Relaxed crystal structures

Sc7O6N3 (P-31m), relaxed in r2SCAN:
{"group": "P-31m", "cell": {"a": 5.471, "c": 7.554}, "sites": [["Sc", "1a", 0, 0, 0], ["Sc", "6k", 0.6619, 0, 0.3259], ["O", "6k", 0.3047, 0, 0.183], ["N", "1b", 0, 0, 0.5], ["N", "2d", "1/3", "2/3", 0.5]]}

Si9O2N6 (P21), relaxed in r2SCAN:
{"group": "P2_1", "cell": {"a": 5.527, "b": 4.893, "c": 17.41, "beta": 90.2}, "sites": [["Si", "2a", 0.1025, 0.7856, 0.0361], ["Si", "2a", 0.3986, 0.2855, 0.0372], ["Si", "2a", 0.0982, 0.7808, 0.2177], ["Si", "2a", 0.3951, 0.2803, 0.2192], ["Si", "2a", 0.8955, 0.2815, 0.2933], ["Si", "2a", 0.5987, 0.7771, 0.2942], ["Si", "2a", 0.9034, 0.3267, 0.4273], ["Si", "2a", 0.594, 0.6632, 0.4265], ["Si", "2a", 0.2497, 0.4946, 0.4894], ["N", "2a", 0.1267, 0.1285, 0.0148], ["N", "2a", 0.3739, 0.6276, 0.014], ["N", "2a", 0.1238, 0.1216, 0.2417], ["N", "2a", 0.3673, 0.6217, 0.2424], ["N", "2a", 0.8674, 0.622, 0.2656], ["N", "2a", 0.6222, 0.1212, 0.2707], ["O", "2a", 0.4504, 0.2397, 0.1283], ["O", "2a", 0.0509, 0.7384, 0.1266]]}

Si9O4N6 (P21), relaxed in r2SCAN:
{"group": "P2_1", "cell": {"a": 5.498, "b": 4.875, "c": 18.974, "beta": 89.95}, "sites": [["Si", "2a", 0.0992, 0.7818, 0.0344], ["Si", "2a", 0.4004, 0.282, 0.0339], ["Si", "2a", 0.1016, 0.7822, 0.2002], ["Si", "2a", 0.403, 0.283, 0.1993], ["Si", "2a", 0.9034, 0.2806, 0.2682], ["Si", "2a", 0.6012, 0.7847, 0.2683], ["Si", "2a", 0.9066, 0.324, 0.4319], ["Si", "2a", 0.5942, 0.6562, 0.4322], ["Si", "2a", 0.2499, 0.4906, 0.491], ["N", "2a", 0.1259, 0.1257, 0.0146], ["N", "2a", 0.3738, 0.6262, 0.0149], ["N", "2a", 0.1289, 0.1267, 0.219], ["N", "2a", 0.3769, 0.6267, 0.2191], ["N", "2a", 0.877, 0.6268, 0.2502], ["N", "2a", 0.6292, 0.1273, 0.2476], ["O", "2a", 0.4614, 0.232, 0.1165], ["O", "2a", 0.0394, 0.7316, 0.1174], ["O", "2a", 0.9625, 0.218, 0.3507], ["O", "2a", 0.5343, 0.7548, 0.3512]]}

Si9O4N6 (P21), relaxed in r2SCANh:
{"group": "P2_1", "cell": {"a": 5.491, "b": 4.868, "c": 18.943, "beta": 89.94}, "sites": [["Si", "2a", 0.0994, 0.7816, 0.0344], ["Si", "2a", 0.4001, 0.2818, 0.0338], ["Si", "2a", 0.1016, 0.782, 0.2002], ["Si", "2a", 0.4026, 0.2828, 0.1994], ["Si", "2a", 0.9029, 0.2803, 0.268], ["Si", "2a", 0.601, 0.7846, 0.2682], ["Si", "2a", 0.906, 0.324, 0.4318], ["Si", "2a", 0.5944, 0.6568, 0.4321], ["Si", "2a", 0.2498, 0.4907, 0.4909], ["N", "2a", 0.126, 0.1252, 0.0143], ["N", "2a", 0.3736, 0.6258, 0.0147], ["N", "2a", 0.1288, 0.1263, 0.2191], ["N", "2a", 0.3764, 0.6263, 0.2193], ["N", "2a", 0.8766, 0.6264, 0.25], ["N", "2a", 0.6291, 0.127, 0.2473], ["O", "2a", 0.4595, 0.2328, 0.1165], ["O", "2a", 0.0408, 0.7324, 0.1174], ["O", "2a", 0.9609, 0.2186, 0.3506], ["O", "2a", 0.5356, 0.7556, 0.3511]]}

Si9O4N6 (Cm), relaxed in r2SCAN:
{"group": "Cm", "cell": {"a": 7.438, "b": 73.491, "c": 4.91, "beta": 132.02}, "sites": [["Si", "4b", 0.151, 0.0215, 0.869], ["Si", "4b", 0.8534, 0.0215, 0.0701], ["Si", "4b", 0.3535, 0.0387, 0.5709], ["Si", "4b", 0.651, 0.0389, 0.3683], ["Si", "4b", 0.3476, 0.0817, 0.5657], ["Si", "4b", 0.6446, 0.0818, 0.3627], ["Si", "4b", 0.1438, 0.0987, 0.8618], ["Si", "4b", 0.8477, 0.0994, 0.0663], ["Si", "4b", 0.1608, 0.1417, 0.8838], ["Si", "4b", 0.8647, 0.1426, 0.0899], ["Si", "4b", 0.3663, 0.1593, 0.5832], ["Si", "4b", 0.6588, 0.1593, 0.3899], ["Si", "4b", 0.8029, 0.1996, 0.5266], ["Si", "4b", 0.2098, 0.1997, 0.5331], ["Si", "4b", 0.5089, 0.2179, 0.0267], ["Si", "4b", 0, 0.2191, 0.0279], ["Si", "4b", 0.673, 0.2365, 0.8569], ["Si", "4b", 0.3285, 0.2358, 0.1813], ["N", "4b", 0.1267, 0.0265, 0.5017], ["N", "4b", 0.8801, 0.0267, 0.7553], ["N", "4b", 0.38, 0.0337, 0.2551], ["N", "4b", 0.6267, 0.0336, 1.0018], ["N", "4b", 0.3722, 0.0866, 0.2477], ["N", "4b", 0.6188, 0.0874, 0.9953], ["N", "4b", 0.1186, 0.0936, 0.4944], ["N", "4b", 0.8717, 0.0941, 0.7484], ["N", "4b", 0.1387, 0.1477, 0.5217], ["N", "4b", 0.8946, 0.1477, 0.7779], ["N", "4b", 0.3962, 0.1524, 0.2808], ["N", "4b", 0.6394, 0.1551, 1.0242], ["O", "2a", 0.2052, 0, 0.9718], ["O", "2a", 0.796, 0, 0.0563], ["O", "4b", 0.7049, 0.0604, 0.4661], ["O", "4b", 0.2971, 0.0602, 0.563], ["O", "4b", 0.2025, 0.1201, 0.9635], ["O", "4b", 0.8029, 0.1211, 0.0699], ["O", "4b", 0.6753, 0.1807, 0.4942], ["O", "4b", 0.3204, 0.1811, 0.5201], ["O", "4b", 0.0179, 0.1915, 0.5555]]}

Si9O4N6 (P21), relaxed in r2SCAN:
{"group": "P2_1", "cell": {"a": 5.435, "b": 4.874, "c": 18.9, "beta": 90.12}, "sites": [["Si", "2a", 0.0968, 0.7787, 0.0351], ["Si", "2a", 0.4036, 0.279, 0.0348], ["Si", "2a", 0.0987, 0.7825, 0.2004], ["Si", "2a", 0.4069, 0.2829, 0.1998], ["Si", "2a", 0.9091, 0.282, 0.2703], ["Si", "2a", 0.5974, 0.785, 0.2707], ["Si", "2a", 0.0834, 0.3281, 0.4297], ["Si", "2a", 0.4161, 0.6492, 0.43], ["Si", "2a", 0.7504, 0.4887, 0.4965], ["N", "2a", 0.1255, 0.1232, 0.0162], ["N", "2a", 0.3746, 0.6236, 0.0164], ["N", "2a", 0.1281, 0.1281, 0.2175], ["N", "2a", 0.3781, 0.6275, 0.2183], ["N", "2a", 0.878, 0.6293, 0.2534], ["N", "2a", 0.6296, 0.1295, 0.2516], ["O", "2a", 0.4737, 0.2273, 0.1173], ["O", "2a", 0.0295, 0.7259, 0.1179], ["O", "2a", 0.9865, 0.2191, 0.3518], ["O", "2a", 0.5169, 0.7525, 0.3525]]}
